Relaxed crystal structures

V4GaSnC2 (Pmmn), relaxed in r2SCAN:
{"group": "Pmmn", "origin": 2, "cell": {"a": 2.998, "b": 12.923, "c": 5.17}, "sites": [["V", "4e", 0.25, 0.0811, 0.4122], ["V", "4e", 0.25, 0.5834, 0.0794], ["Ga", "2a", 0.25, 0.25, 0.0831], ["Sn", "2b", 0.25, 0.75, 0.4201], ["C", "4e", 0.25, 0.0012, 0.751]]}

V5Ga2C3 (R-3m), relaxed in LDA:
{"group": "R-3m", "cell": {"a": 2.877, "c": 44.913}, "sites": [["V", "3a", 0, 0, 0], ["V", "6c", 0, 0, 0.1909], ["V", "6c", 0, 0, 0.2829], ["Ga", "6c", 0, 0, 0.0966], ["C", "3b", 0, 0, 0.5], ["C", "6c", 0, 0, 0.3603]]}
